Relaxed structures from a DFT study of these cases:
- a layer of atomic F on the Ni/Si-terminated NiSi(111) surface; axes b < a < c, 5.2 F atoms/nm²
- subsurface interstitial F under the Ni/Si-terminated NiSi(111) surface; axes b < a < c
- inward diffusion of F at the Ni/Si-terminated NiSi(111) surface; axes b < a < c
- outward diffusion of F at the Ni/Si-terminated NiSi(111) surface; axes b < a < c
- the transition state for diffusion of F into the Ni/Si-terminated NiSi(111) surface; axes b < a < c

They can include metastable forms, forms that only their symmetry keeps from distorting, and reference structures, such as a clean host or a free molecule. Many lattices were held, and may come from another functional. Learned potentials proposed many of the starting structures, and made any amorphous part.

A slab (4 F, 36 Ni and 40 Si atoms), relaxed in rev-vdW-DF2 with the first 26 atoms held:
80
Lattice="10.154 0 0 -0.47 7.5943 0 0 0 24.3" pbc="T T F"
Si 8.977 0.833 5.5
Si 3.665 4.63 5.5
Ni 1.128 0.699 5.714
Ni 5.97 4.496 5.714
Si 5.958 2.223 5.849
Si 0.646 6.02 5.849
Si 3.379 1.497 5.925
Si 8.221 5.294 5.925
Ni 8.209 3.022 6.06
Ni 2.897 6.819 6.06
Si 0.36 2.887 6.274
Si 5.202 6.684 6.274
Ni 7.278 0.711 7.01
Ni 1.966 4.508 7.01
Ni 4.285 3.147 7.279
Ni 9.127 6.944 7.279
Si 1.049 0.97 8.015
Si 5.891 4.768 8.015
Ni 3.354 0.836 8.229
Ni 8.196 4.633 8.229
Si 5.605 1.635 8.44
Si 8.184 2.361 8.365
Si 0.293 5.432 8.44
Si 2.872 6.158 8.365
Ni 0.281 3.159 8.575
Ni 5.123 6.956 8.575
Si 2.587 3.026 8.781
Si 7.429 6.823 8.781
Ni 9.505 0.859 9.557
Ni 4.193 4.657 9.557
Ni 6.5 3.29 9.797
Ni 1.188 7.087 9.797
Si 3.254 1.133 10.521
Si 8.096 4.931 10.521
Ni 5.568 1 10.768
Ni 0.257 4.797 10.768
Si 0.232 2.534 10.882
Si 5.073 6.332 10.883
Si 7.813 1.78 10.972
Si 2.5 5.577 10.973
Ni 2.492 3.305 11.107
Ni 7.334 7.102 11.107
Si 4.8 3.164 11.299
Si 9.642 6.961 11.299
Ni 1.542 1.02 12.012
Ni 6.384 4.817 12.011
Ni 8.69 3.471 12.295
Ni 3.378 7.269 12.296
Si 5.419 1.272 13.13
Si 0.106 5.069 13.13
Ni 7.761 1.15 13.277
Ni 2.449 4.947 13.278
Si 10.014 1.944 13.441
Si 2.401 2.657 13.442
Si 4.702 5.74 13.441
Si 7.243 6.454 13.442
Ni 4.635 3.453 13.556
Ni 9.476 7.251 13.554
Si 6.961 3.327 13.75
Si 1.649 7.123 13.751
Ni 3.711 1.229 14.756
Ni 8.552 5.027 14.756
Ni 0.736 3.591 14.86
Ni 5.579 7.388 14.861
Ni 9.878 1.304 15.636
Ni 4.565 5.101 15.637
Si 7.504 1.413 15.665
Si 2.191 5.21 15.667
Si 4.741 2.865 15.882
Ni 6.787 3.636 15.922
Si 9.584 6.662 15.881
Ni 1.476 7.434 15.922
Si 1.887 2.099 16.14
Si 6.728 5.895 16.141
Si 9.081 3.345 16.294
Si 3.769 7.142 16.294
F 2.227 2.533 17.679
F 7.061 6.329 17.682
F 9.283 3.683 17.87
F 3.97 7.481 17.87

A slab (4 F, 36 Ni and 40 Si atoms), relaxed in rev-vdW-DF2 with the first 26 atoms held:
80
Lattice="10.154 0 0 -0.47 7.5943 0 0 0 24.3" pbc="T T F"
Si 8.977 0.833 5.5
Si 3.665 4.63 5.5
Ni 1.128 0.699 5.714
Ni 5.97 4.496 5.714
Si 5.958 2.223 5.849
Si 0.646 6.02 5.849
Si 3.379 1.497 5.925
Si 8.221 5.294 5.925
Ni 8.209 3.022 6.06
Ni 2.897 6.819 6.06
Si 0.36 2.887 6.274
Si 5.202 6.684 6.274
Ni 7.278 0.711 7.01
Ni 1.966 4.508 7.01
Ni 4.285 3.147 7.279
Ni 9.127 6.944 7.279
Si 1.049 0.97 8.015
Si 5.891 4.768 8.015
Ni 3.354 0.836 8.229
Ni 8.196 4.633 8.229
Si 5.605 1.635 8.44
Si 8.184 2.361 8.365
Si 0.293 5.432 8.44
Si 2.872 6.158 8.365
Ni 0.281 3.159 8.575
Ni 5.123 6.956 8.575
Si 2.589 3.029 8.778
Si 7.427 6.822 8.776
Ni 9.501 0.853 9.555
Ni 4.199 4.66 9.564
Ni 6.509 3.286 9.808
Ni 1.191 7.093 9.792
Si 3.255 1.134 10.523
Si 8.1 4.931 10.518
Ni 0.261 4.798 10.746
Ni 5.567 1.005 10.764
Si 0.222 2.533 10.876
Si 5.069 6.341 10.886
Si 7.806 1.761 11.003
Si 2.505 5.589 10.973
Ni 2.487 3.31 11.1
Ni 7.335 7.097 11.102
Si 4.798 3.161 11.303
Si 9.645 6.963 11.303
Ni 1.544 1.019 12.013
Ni 6.377 4.824 12.001
Ni 8.675 3.458 12.279
Ni 3.397 7.283 12.315
Si 5.447 1.294 13.138
Si 0.125 5.072 13.077
Ni 2.452 4.946 13.262
Ni 7.786 1.174 13.358
Si 10.016 1.95 13.413
Si 2.403 2.663 13.434
Si 7.234 6.475 13.423
Si 4.702 5.742 13.475
Ni 4.629 3.465 13.558
Ni 9.501 7.253 13.575
Si 1.66 7.108 13.74
Si 6.949 3.352 13.762
Ni 8.578 4.978 14.609
Ni 3.676 1.217 14.749
Ni 0.738 3.595 14.826
Ni 5.556 7.446 14.866
Ni 9.817 1.349 15.595
Ni 4.586 5.117 15.686
Si 2.192 5.185 15.667
Si 4.765 2.849 15.859
Ni 6.791 3.694 15.941
Si 9.291 6.748 15.949
Ni 1.316 7.373 15.887
Si 6.853 5.946 15.966
Si 7.433 1.374 16.086
Si 1.846 2.056 16.094
Si 9.076 3.385 16.256
Si 3.676 7.136 16.275
F 2.191 2.479 17.634
F 7.268 1.063 17.699
F 9.325 3.819 17.806
F 3.817 7.482 17.855

A slab (4 F, 36 Ni and 40 Si atoms), relaxed in rev-vdW-DF2 with the first 26 atoms held:
80
Lattice="10.154 0 0 -0.47 7.5943 0 0 0 24.3" pbc="T T F"
Si 8.977 0.833 5.5
Si 3.665 4.63 5.5
Ni 1.128 0.699 5.714
Ni 5.97 4.496 5.714
Si 5.958 2.223 5.849
Si 0.646 6.02 5.849
Si 3.379 1.497 5.925
Si 8.221 5.294 5.925
Ni 8.209 3.022 6.06
Ni 2.897 6.819 6.06
Si 0.36 2.887 6.274
Si 5.202 6.684 6.274
Ni 7.278 0.711 7.01
Ni 1.966 4.508 7.01
Ni 4.285 3.147 7.279
Ni 9.127 6.944 7.279
Si 1.049 0.97 8.015
Si 5.891 4.768 8.015
Ni 3.354 0.836 8.229
Ni 8.196 4.633 8.229
Si 5.605 1.635 8.44
Si 8.184 2.361 8.365
Si 0.293 5.432 8.44
Si 2.872 6.158 8.365
Ni 0.281 3.159 8.575
Ni 5.123 6.956 8.575
Si 2.588 3.027 8.782
Si 7.43 6.824 8.778
Ni 9.507 0.863 9.559
Ni 4.194 4.652 9.56
Ni 6.495 3.289 9.8
Ni 1.194 7.086 9.802
Si 3.256 1.137 10.52
Si 8.095 4.932 10.517
Ni 5.567 1.003 10.768
Ni 0.258 4.8 10.752
Si 0.233 2.54 10.873
Si 5.069 6.332 10.883
Si 7.814 1.785 10.975
Si 2.499 5.569 10.984
Ni 2.493 3.306 11.11
Ni 7.332 7.107 11.099
Si 4.8 3.166 11.323
Si 9.637 6.956 11.291
Ni 1.534 1.02 11.999
Ni 6.387 4.815 12.01
Ni 8.716 3.483 12.292
Ni 3.37 7.264 12.283
Si 5.417 1.26 13.128
Si 0.124 5.097 13.11
Ni 7.762 1.134 13.272
Ni 2.465 4.951 13.328
Si 10.008 1.925 13.437
Si 2.428 2.652 13.424
Si 4.7 5.732 13.422
Si 7.233 6.454 13.439
Ni 9.476 7.245 13.547
Ni 4.665 3.433 13.589
Si 6.984 3.3 13.708
Si 1.659 7.158 13.774
Ni 8.529 5.016 14.723
Ni 3.758 1.243 14.778
Ni 0.658 3.62 14.827
Ni 5.56 7.372 14.862
Ni 9.853 1.299 15.642
Ni 4.528 5.076 15.611
Si 7.461 1.397 15.675
Si 2.186 5.186 15.695
Ni 6.661 3.598 15.841
Si 1.905 2.109 15.904
Si 9.572 6.648 15.862
Ni 1.475 7.445 15.971
Si 6.69 5.845 16.114
Si 4.549 2.896 16.224
Si 8.962 3.326 16.256
Si 3.775 7.105 16.31
F 7.058 6.262 17.649
F 4.379 2.555 17.814
F 9.182 3.689 17.825
F 3.978 7.346 17.9

A slab (4 F, 36 Ni and 40 Si atoms), relaxed in rev-vdW-DF2 with the first 26 atoms held:
80
Lattice="10.154 0 0 -0.47 7.5943 0 0 0 24.3" pbc="T T F"
Si 8.977 0.833 5.5
Si 3.665 4.63 5.5
Ni 1.128 0.699 5.714
Ni 5.97 4.496 5.714
Si 5.958 2.223 5.849
Si 0.646 6.02 5.849
Si 3.379 1.497 5.925
Si 8.221 5.294 5.925
Ni 8.209 3.022 6.06
Ni 2.897 6.819 6.06
Si 0.36 2.887 6.274
Si 5.202 6.684 6.274
Ni 7.278 0.711 7.01
Ni 1.966 4.508 7.01
Ni 4.285 3.147 7.279
Ni 9.127 6.944 7.279
Si 1.049 0.97 8.015
Si 5.891 4.768 8.015
Ni 3.354 0.836 8.229
Ni 8.196 4.633 8.229
Si 5.605 1.635 8.44
Si 8.184 2.361 8.365
Si 0.293 5.432 8.44
Si 2.872 6.158 8.365
Ni 0.281 3.159 8.575
Ni 5.123 6.956 8.575
Si 2.583 3.02 8.75
Si 7.436 6.829 8.791
Ni 4.192 4.655 9.549
Ni 9.51 0.864 9.586
Ni 6.494 3.297 9.792
Ni 1.169 7.082 9.799
Si 3.245 1.148 10.491
Si 8.099 4.922 10.531
Ni 5.555 1.018 10.758
Ni 0.255 4.805 10.783
Si 0.211 2.541 10.92
Si 2.502 5.595 10.944
Si 5.077 6.335 10.867
Si 7.804 1.797 10.981
Ni 2.455 3.331 11.045
Ni 7.33 7.108 11.113
Si 4.803 3.206 11.32
Si 9.633 6.937 11.352
Ni 1.525 0.995 11.973
Ni 6.389 4.82 12.024
Ni 3.372 7.289 12.24
Ni 8.732 3.491 12.35
Si 5.41 1.284 13.086
Si 2.679 2.653 13.181
Si 0.115 5.091 13.233
Ni 7.693 1.109 13.271
Ni 2.49 5.046 13.265
Si 9.856 1.823 13.434
Si 4.713 5.79 13.4
Si 7.251 6.426 13.481
Ni 4.722 3.501 13.656
Ni 9.474 7.231 13.66
Si 7.013 3.319 13.754
Si 1.671 7.194 13.778
F 1.058 2.788 14.132
Ni 3.745 1.288 14.631
Ni 8.47 4.972 14.813
Ni 5.547 7.398 14.835
Ni 4.491 5.235 15.621
Si 7.398 1.353 15.681
Si 2.202 5.405 15.655
Ni 1.943 0.115 15.938
Ni 9.771 1.231 15.86
Ni 6.447 3.568 15.852
Ni 0.42 4.08 15.918
Si -0.326 6.42 15.924
Si 4.224 3.066 16.058
Si 6.67 5.842 16.101
Si 3.748 7.306 16.291
Si 1.881 2.309 16.475
Si 8.631 3.194 16.577
F 7.091 6.29 17.613
F 4.496 0.051 17.86
F 8.494 3.393 18.189

A slab (4 F, 36 Ni and 40 Si atoms), relaxed in rev-vdW-DF2 with the first 26 atoms held:
80
Lattice="10.154 0 0 -0.47 7.5943 0 0 0 24.3" pbc="T T F"
Si 8.977 0.833 5.5
Si 3.665 4.63 5.5
Ni 1.128 0.699 5.714
Ni 5.97 4.496 5.714
Si 5.958 2.223 5.849
Si 0.646 6.02 5.849
Si 3.379 1.497 5.925
Si 8.221 5.294 5.925
Ni 8.209 3.022 6.06
Ni 2.897 6.819 6.06
Si 0.36 2.887 6.274
Si 5.202 6.684 6.274
Ni 7.278 0.711 7.01
Ni 1.966 4.508 7.01
Ni 4.285 3.147 7.279
Ni 9.127 6.944 7.279
Si 1.049 0.97 8.015
Si 5.891 4.768 8.015
Ni 3.354 0.836 8.229
Ni 8.196 4.633 8.229
Si 5.605 1.635 8.44
Si 8.184 2.361 8.365
Si 0.293 5.432 8.44
Si 2.872 6.158 8.365
Ni 0.281 3.159 8.575
Ni 5.123 6.956 8.575
Si 2.588 3.03 8.783
Si 7.429 6.822 8.774
Ni 9.505 0.862 9.557
Ni 4.196 4.652 9.562
Ni 6.503 3.29 9.8
Ni 1.191 7.088 9.8
Si 3.254 1.145 10.514
Si 8.097 4.924 10.525
Ni 5.572 1.008 10.754
Ni 0.256 4.799 10.768
Si 0.226 2.54 10.881
Si 5.063 6.339 10.878
Si 7.812 1.775 10.988
Si 2.5 5.574 10.976
Ni 2.492 3.311 11.116
Ni 7.327 7.096 11.088
Si 4.803 3.162 11.314
Si 9.635 6.96 11.294
Ni 1.53 1.025 12
Ni 6.379 4.823 12.011
Ni 8.701 3.47 12.312
Ni 3.37 7.273 12.266
Si 5.454 1.264 13.114
Si 0.108 5.085 13.128
Ni 7.775 1.162 13.274
Ni 2.456 4.96 13.312
Si 2.384 2.665 13.43
Si 4.704 5.77 13.429
Si 7.233 6.48 13.434
Si 10.005 1.932 13.47
Ni 4.642 3.458 13.579
Ni 9.471 7.257 13.551
Si 6.952 3.312 13.723
Si 1.645 7.143 13.747
Ni 3.722 1.176 14.617
Ni 8.509 5.005 14.721
Ni 0.687 3.615 14.853
Ni 5.614 7.416 14.89
Ni 4.503 5.136 15.596
Ni 9.873 1.325 15.677
Si 2.146 5.238 15.68
Ni 6.61 3.566 15.86
Si 9.494 6.692 15.87
Ni 1.435 7.463 15.929
Si 1.991 2.13 15.987
Si 4.45 2.926 15.965
Si 7.423 1.31 16.135
Si 6.702 5.838 16.106
Si 8.943 3.328 16.245
Si 3.757 7.177 16.263
F 7.003 6.018 17.698
F 7.263 1.142 17.762
F 9.171 3.75 17.799
F 3.902 7.543 17.84

A slab (4 F, 36 Ni and 40 Si atoms), relaxed in rev-vdW-DF2 with the first 26 atoms held:
80
Lattice="10.154 0 0 -0.47 7.5943 0 0 0 24.3" pbc="T T F"
Si 8.977 0.833 5.5
Si 3.665 4.63 5.5
Ni 1.128 0.699 5.714
Ni 5.97 4.496 5.714
Si 5.958 2.223 5.849
Si 0.646 6.02 5.849
Si 3.379 1.497 5.925
Si 8.221 5.294 5.925
Ni 8.209 3.022 6.06
Ni 2.897 6.819 6.06
Si 0.36 2.887 6.274
Si 5.202 6.684 6.274
Ni 7.278 0.711 7.01
Ni 1.966 4.508 7.01
Ni 4.285 3.147 7.279
Ni 9.127 6.944 7.279
Si 1.049 0.97 8.015
Si 5.891 4.768 8.015
Ni 3.354 0.836 8.229
Ni 8.196 4.633 8.229
Si 5.605 1.635 8.44
Si 8.184 2.361 8.365
Si 0.293 5.432 8.44
Si 2.872 6.158 8.365
Ni 0.281 3.159 8.575
Ni 5.123 6.956 8.575
Si 2.591 3.029 8.792
Si 7.428 6.821 8.756
Ni 9.505 0.86 9.553
Ni 4.194 4.65 9.579
Ni 6.487 3.289 9.803
Ni 1.183 7.091 9.791
Si 3.257 1.122 10.528
Si 8.091 4.939 10.5
Ni 5.566 1.002 10.762
Ni 0.243 4.81 10.75
Si 0.229 2.545 10.864
Si 5.055 6.332 10.899
Si 7.815 1.796 10.96
Si 2.487 5.583 10.989
Ni 2.495 3.312 11.126
Ni 7.294 7.124 11.06
Si 4.802 3.132 11.349
Si 9.633 6.986 11.307
Ni 1.524 1.019 11.991
Ni 6.377 4.804 11.986
Ni 8.686 3.478 12.276
Ni 3.414 7.259 12.321
Si 0.125 5.089 13.068
Si 5.427 1.266 13.194
Si 7.457 6.471 13.238
Ni 7.774 1.21 13.287
Si 10.005 1.958 13.427
Si 2.374 2.634 13.448
Ni 2.416 4.928 13.366
Si 4.581 5.595 13.367
Ni 9.552 7.29 13.632
Ni 4.623 3.408 13.653
Si 1.685 7.144 13.743
Si 6.962 3.363 13.775
F 5.824 6.493 14.277
Ni 8.584 5.051 14.584
Ni 3.631 1.134 14.671
Ni 0.626 3.612 14.813
Ni 9.778 1.41 15.671
Si 7.486 1.594 15.7
Si 1.912 5.206 15.73
Ni 4.222 4.879 15.833
Ni 5.651 0.374 15.88
Ni 6.637 3.942 15.899
Si 9.194 6.768 15.944
Ni 1.188 7.453 15.871
Si 1.92 2.128 15.958
Si 4.808 2.603 15.965
Si 8.951 3.525 16.26
Si 3.326 6.953 16.605
Si 6.031 6.026 16.849
F 9.227 3.864 17.829
F 3.172 7.161 18.218
F 6.309 6.048 18.447

A slab (4 F, 36 Ni and 40 Si atoms), relaxed in rev-vdW-DF2 with the first 26 atoms held:
80
Lattice="10.154 0 0 -0.47 7.5943 0 0 0 24.3" pbc="T T F"
Si 8.977 0.833 5.5
Si 3.665 4.63 5.5
Ni 1.128 0.699 5.714
Ni 5.97 4.496 5.714
Si 5.958 2.223 5.849
Si 0.646 6.02 5.849
Si 3.379 1.497 5.925
Si 8.221 5.294 5.925
Ni 8.209 3.022 6.06
Ni 2.897 6.819 6.06
Si 0.36 2.887 6.274
Si 5.202 6.684 6.274
Ni 7.278 0.711 7.01
Ni 1.966 4.508 7.01
Ni 4.285 3.147 7.279
Ni 9.127 6.944 7.279
Si 1.049 0.97 8.015
Si 5.891 4.768 8.015
Ni 3.354 0.836 8.229
Ni 8.196 4.633 8.229
Si 5.605 1.635 8.44
Si 8.184 2.361 8.365
Si 0.293 5.432 8.44
Si 2.872 6.158 8.365
Ni 0.281 3.159 8.575
Ni 5.123 6.956 8.575
Si 2.585 3.026 8.777
Si 7.431 6.826 8.793
Ni 9.506 0.856 9.55
Ni 4.192 4.648 9.554
Ni 6.498 3.289 9.8
Ni 1.197 7.09 9.807
Si 3.245 1.147 10.521
Si 8.089 4.934 10.52
Ni 5.555 1.008 10.738
Ni 0.253 4.798 10.742
Si 0.217 2.533 10.879
Si 5.077 6.333 10.873
Si 7.809 1.769 10.975
Si 2.504 5.567 10.972
Ni 2.475 3.308 11.105
Ni 7.337 7.094 11.137
Si 4.793 3.186 11.33
Si 9.64 6.962 11.293
Ni 1.531 1.026 12.017
Ni 6.383 4.816 12.015
Ni 8.697 3.465 12.281
Ni 3.374 7.256 12.263
Si 5.405 1.296 13.058
Si 0.13 5.06 13.089
Ni 7.737 1.141 13.28
Ni 2.466 4.966 13.318
Si 2.367 2.696 13.43
Si 4.72 5.752 13.423
Si 9.979 1.93 13.471
Si 7.192 6.448 13.543
Ni 9.459 7.251 13.547
Ni 4.679 3.473 13.641
Si 6.995 3.326 13.742
Si 1.628 7.124 13.736
Ni 3.656 1.16 14.553
Ni 8.575 4.971 14.592
Ni 5.479 7.458 14.755
Ni 0.656 3.594 14.857
Ni 4.409 5.15 15.624
Ni 9.775 1.336 15.689
Si 7.4 1.424 15.687
Si 2.054 5.243 15.685
Si 4.375 2.88 15.93
Ni 6.534 3.617 15.882
Si 9.384 6.662 15.862
Ni 1.348 7.454 15.906
Si 1.951 2.115 15.975
Si 3.699 7.193 16.227
Si 8.854 3.425 16.267
Si 5.897 5.162 17.361
F 4.335 0.043 17.791
F 9.18 3.766 17.829
F 6.798 6.438 17.789
F 5.224 4.744 18.766

A slab (4 F, 36 Ni and 40 Si atoms), relaxed in rev-vdW-DF2 with the first 26 atoms held:
80
Lattice="10.154 0 0 -0.47 7.5943 0 0 0 24.3" pbc="T T F"
Si 8.977 0.833 5.5
Si 3.665 4.63 5.5
Ni 1.128 0.699 5.714
Ni 5.97 4.496 5.714
Si 5.958 2.223 5.849
Si 0.646 6.02 5.849
Si 3.379 1.497 5.925
Si 8.221 5.294 5.925
Ni 8.209 3.022 6.06
Ni 2.897 6.819 6.06
Si 0.36 2.887 6.274
Si 5.202 6.684 6.274
Ni 7.278 0.711 7.01
Ni 1.966 4.508 7.01
Ni 4.285 3.147 7.279
Ni 9.127 6.944 7.279
Si 1.049 0.97 8.015
Si 5.891 4.768 8.015
Ni 3.354 0.836 8.229
Ni 8.196 4.633 8.229
Si 5.605 1.635 8.44
Si 8.184 2.361 8.365
Si 0.293 5.432 8.44
Si 2.872 6.158 8.365
Ni 0.281 3.159 8.575
Ni 5.123 6.956 8.575
Si 2.589 3.036 8.797
Si 7.425 6.829 8.776
Ni 9.511 0.834 9.547
Ni 4.195 4.654 9.567
Ni 6.486 3.291 9.818
Ni 1.192 7.094 9.823
Si 3.236 1.163 10.534
Si 8.053 4.947 10.487
Ni 0.185 4.823 10.667
Ni 5.541 1.009 10.765
Si 7.781 1.702 10.902
Si 0.237 2.544 10.872
Si 5.067 6.332 10.881
Si 2.498 5.576 10.988
Ni 2.497 3.321 11.14
Ni 7.317 7.084 11.121
Si 9.656 7.036 11.35
Si 4.813 3.205 11.38
Ni 1.541 1.074 12.062
Ni 8.609 3.364 12.136
Ni 6.412 4.856 12.063
Ni 3.415 7.3 12.268
Si 9.389 5.193 13.016
Si 5.465 1.312 13.123
Ni 7.782 1.22 13.319
F 0.83 4.762 13.32
Ni 2.804 5.077 13.368
Si 10.004 2.049 13.545
Si 2.503 2.713 13.524
Si 4.839 5.843 13.482
Si 7.225 6.576 13.564
Ni 4.783 3.493 13.684
Ni 9.516 7.357 13.671
Si 7.098 3.424 13.822
Si 1.754 7.277 13.802
Ni 3.803 1.234 14.708
Ni 5.59 7.48 14.951
Ni 8.417 5.17 15.097
Ni 0.718 3.61 15.16
Ni 4.552 5.192 15.669
Ni 9.886 1.402 15.773
Si 7.52 1.468 15.756
Si 2.245 5.264 15.781
Ni 6.631 3.646 15.965
Ni 1.456 7.492 15.961
Si 2.068 2.151 16.097
Si 4.496 2.982 16.069
Si 9.505 6.798 16.078
Si 6.638 5.966 16.333
Si 3.754 7.219 16.354
Si 8.954 3.398 16.466
F 4.432 0.011 17.921
F 6.825 6.355 17.905
F 9.106 3.649 18.067

A slab (4 F, 36 Ni and 40 Si atoms), relaxed in rev-vdW-DF2 with the first 26 atoms held:
80
Lattice="10.154 0 0 -0.47 7.5943 0 0 0 24.3" pbc="T T F"
Si 8.977 0.833 5.5
Si 3.665 4.63 5.5
Ni 1.128 0.699 5.714
Ni 5.97 4.496 5.714
Si 5.958 2.223 5.849
Si 0.646 6.02 5.849
Si 3.379 1.497 5.925
Si 8.221 5.294 5.925
Ni 8.209 3.022 6.06
Ni 2.897 6.819 6.06
Si 0.36 2.887 6.274
Si 5.202 6.684 6.274
Ni 7.278 0.711 7.01
Ni 1.966 4.508 7.01
Ni 4.285 3.147 7.279
Ni 9.127 6.944 7.279
Si 1.049 0.97 8.015
Si 5.891 4.768 8.015
Ni 3.354 0.836 8.229
Ni 8.196 4.633 8.229
Si 5.605 1.635 8.44
Si 8.184 2.361 8.365
Si 0.293 5.432 8.44
Si 2.872 6.158 8.365
Ni 0.281 3.159 8.575
Ni 5.123 6.956 8.575
Si 7.431 6.822 8.726
Si 2.582 3.025 8.778
Ni 4.181 4.637 9.55
Ni 9.525 0.895 9.568
Ni 6.49 3.27 9.777
Ni 1.163 7.089 9.822
Si 3.247 1.135 10.507
Si 8.064 4.932 10.513
Ni 5.572 0.997 10.757
Ni 0.239 4.843 10.827
Si 0.223 2.572 10.89
Si 5.069 6.299 10.878
Ni 7.293 7.141 10.91
Si 7.797 1.798 11.01
Si 2.496 5.585 10.969
Ni 2.481 3.312 11.109
Si 4.765 3.115 11.32
Si 9.604 7.031 11.37
Ni 1.566 1.085 12.025
Ni 6.255 4.631 11.964
Ni 3.428 7.29 12.243
Ni 8.696 3.511 12.285
F 7.212 6.184 12.921
Si 5.537 1.284 13.122
Ni 2.421 4.957 13.271
Si 0.041 5.105 13.251
Ni 7.888 1.337 13.401
Si -0.058 2.078 13.478
Si 2.447 2.69 13.47
Si 4.634 5.759 13.473
Ni -0.449 7.403 13.639
Ni 4.699 3.463 13.65
Si 1.781 7.157 13.74
Si 7.04 3.421 13.855
Si 7.665 6.943 14.396
Ni 3.804 1.211 14.63
Ni 0.733 3.642 14.983
Ni 5.547 7.449 14.976
Ni 8.605 4.991 15.128
Ni 9.854 1.322 15.703
Ni 4.55 5.176 15.672
Si 2.217 5.274 15.669
Si 7.426 1.494 15.831
Ni 1.522 7.538 15.899
Si 4.451 2.973 16.037
Ni 6.624 3.605 16.028
Si 2.083 2.171 16.06
Si 9.709 6.657 16.079
Si 6.629 5.825 16.324
Si 3.741 7.211 16.352
Si 9.037 3.275 16.505
F 6.999 6.429 17.792
F 3.945 7.564 17.928
F 9.274 3.538 18.091

A slab (4 F, 36 Ni and 40 Si atoms), relaxed in rev-vdW-DF2 with the first 26 atoms held:
80
Lattice="10.154 0 0 -0.47 7.5943 0 0 0 24.3" pbc="T T F"
Si 8.977 0.833 5.5
Si 3.665 4.63 5.5
Ni 1.128 0.699 5.714
Ni 5.97 4.496 5.714
Si 5.958 2.223 5.849
Si 0.646 6.02 5.849
Si 3.379 1.497 5.925
Si 8.221 5.294 5.925
Ni 8.209 3.022 6.06
Ni 2.897 6.819 6.06
Si 0.36 2.887 6.274
Si 5.202 6.684 6.274
Ni 7.278 0.711 7.01
Ni 1.966 4.508 7.01
Ni 4.285 3.147 7.279
Ni 9.127 6.944 7.279
Si 1.049 0.97 8.015
Si 5.891 4.768 8.015
Ni 3.354 0.836 8.229
Ni 8.196 4.633 8.229
Si 5.605 1.635 8.44
Si 8.184 2.361 8.365
Si 0.293 5.432 8.44
Si 2.872 6.158 8.365
Ni 0.281 3.159 8.575
Ni 5.123 6.956 8.575
Si 2.588 3.032 8.791
Si 7.429 6.811 8.778
Ni 9.502 0.841 9.543
Ni 4.189 4.648 9.551
Ni 6.52 3.291 9.82
Ni 1.172 7.086 9.81
Si 3.233 1.135 10.523
Si 8.102 4.929 10.521
Ni 5.558 1.007 10.713
Si 0.286 2.509 10.844
Ni 0.271 4.821 10.791
Si 5.023 6.353 10.855
Si 7.812 1.752 10.975
Si 2.498 5.574 10.973
Ni 2.511 3.307 11.138
Ni 7.324 7.096 11.105
Si 4.818 3.179 11.321
Si 9.637 6.981 11.356
Ni 6.287 4.907 11.946
Ni 1.543 1.016 12.042
Ni 8.853 3.37 12.143
Ni 3.369 7.259 12.281
Si 5.423 1.186 13.009
Si 0.12 5.081 13.194
Ni 7.786 1.175 13.32
Ni 2.451 4.97 13.306
Si -0.117 1.959 13.522
Si 2.384 2.653 13.466
Si 4.726 5.768 13.458
Si 7.301 6.537 13.452
Ni 4.571 3.46 13.579
F 7.616 4.065 13.656
Ni 9.525 7.263 13.657
Si 1.698 7.16 13.802
Si 6.57 2.837 14.313
Ni 3.825 1.219 14.662
Ni 0.764 3.675 14.923
Ni 5.701 7.419 14.915
Ni 8.673 5.22 15.121
Ni 4.689 5.188 15.663
Si 2.297 5.287 15.679
Ni -0.084 1.433 15.796
Si 7.756 1.324 15.854
Si 2.144 2.211 16.048
Ni 1.617 7.533 15.991
Si 4.482 3.022 16.077
Si 9.698 6.828 16.088
Ni 6.731 3.572 16.329
Si 6.81 5.931 16.31
Si 3.891 7.226 16.32
Si 9.142 3.43 16.465
F 7 6.381 17.875
F 4.098 7.574 17.898
F 9.456 3.667 18.047

A slab (4 F, 36 Ni and 40 Si atoms), relaxed in rev-vdW-DF2 with the first 26 atoms held:
80
Lattice="10.154 0 0 -0.47 7.5943 0 0 0 24.3" pbc="T T F"
Si 8.977 0.833 5.5
Si 3.665 4.63 5.5
Ni 1.128 0.699 5.714
Ni 5.97 4.496 5.714
Si 5.958 2.223 5.849
Si 0.646 6.02 5.849
Si 3.379 1.497 5.925
Si 8.221 5.294 5.925
Ni 8.209 3.022 6.06
Ni 2.897 6.819 6.06
Si 0.36 2.887 6.274
Si 5.202 6.684 6.274
Ni 7.278 0.711 7.01
Ni 1.966 4.508 7.01
Ni 4.285 3.147 7.279
Ni 9.127 6.944 7.279
Si 1.049 0.97 8.015
Si 5.891 4.768 8.015
Ni 3.354 0.836 8.229
Ni 8.196 4.633 8.229
Si 5.605 1.635 8.44
Si 8.184 2.361 8.365
Si 0.293 5.432 8.44
Si 2.872 6.158 8.365
Ni 0.281 3.159 8.575
Ni 5.123 6.956 8.575
Si 2.584 3.027 8.791
Si 7.427 6.843 8.77
Ni 9.508 0.853 9.556
Ni 4.193 4.646 9.559
Ni 6.502 3.295 9.79
Ni 1.181 7.082 9.822
Si 3.259 1.129 10.526
Si 8.089 4.991 10.472
Ni 5.576 1.003 10.751
Ni 0.276 4.805 10.773
Si 0.25 2.525 10.869
Si 5.064 6.336 10.869
Si 7.827 1.8 10.983
Si 2.509 5.567 10.973
Ni 2.494 3.299 11.133
Ni 7.335 7.109 11.088
Si 4.811 3.159 11.316
Si 9.643 6.968 11.361
Ni 6.364 4.822 11.978
Ni 1.577 0.99 12.059
Ni 8.656 3.651 12.141
Ni 3.405 7.25 12.269
Si 5.42 1.223 13.106
Ni 7.6 1.03 13.225
Si 0.223 4.939 13.198
Ni 2.554 4.909 13.32
Si 2.529 2.663 13.446
Si 4.77 5.754 13.441
Si 7.335 6.374 13.423
F 9.362 2.226 13.487
Ni 4.704 3.441 13.612
Si 6.979 3.312 13.674
Ni 9.596 7.047 13.659
Si 1.771 7.006 13.781
Si 0.596 1.514 14.147
Ni 3.82 1.145 14.673
Ni 8.623 4.965 14.82
Ni 5.695 7.324 14.898
Ni 0.857 3.631 15.171
Ni 4.657 5.108 15.642
Si 7.618 1.309 15.71
Si 2.346 5.234 15.741
Ni 6.753 3.512 15.867
Si 4.594 2.892 15.999
Si 9.667 6.563 16.025
Ni 1.566 7.461 15.964
Ni 10.009 1.237 16.173
Si 6.816 5.798 16.169
Si 2.202 2.127 16.257
Si 3.889 7.161 16.312
Si 9.03 3.318 16.407
F 7.088 6.157 17.74
F 4.087 7.519 17.887
F 9.102 3.71 17.989
